Relaxed structures from a DFT study of the gas-phase insertion ScBr3 + SiCl2 → Sc(SiBrCl2)Br2

They can include metastable forms and fragments. Learned potentials proposed many of the starting structures.

A free molecule (3 Br, 2 Cl, 1 Sc and 1 Si atoms, singlet), relaxed in ωB97X-D3(BJ):
7
pbc="F F F"
Sc -0.496 -1.05 -0.815
Br 1.078 -2.851 -1.147
Br -2.888 -1.36 -0.699
Cl 2.318 1.048 1.438
Si 0.376 0.71 0.928
Cl -0.707 2.204 1.789
Br 0.318 1.298 -1.494

The reactants' complex (3 Br, 2 Cl, 1 Sc and 1 Si atoms, singlet), relaxed in ωB97X-D3(BJ):
7
pbc="F F F"
Sc -0.569 -0.762 -0.549
Br 0.38 -0.463 -2.743
Br 1.144 -1.053 1.332
Br -2.291 -2.434 -0.363
Cl -1.282 1.282 0.556
Si 0.761 1.405 1.709
Cl 1.857 2.025 0.059
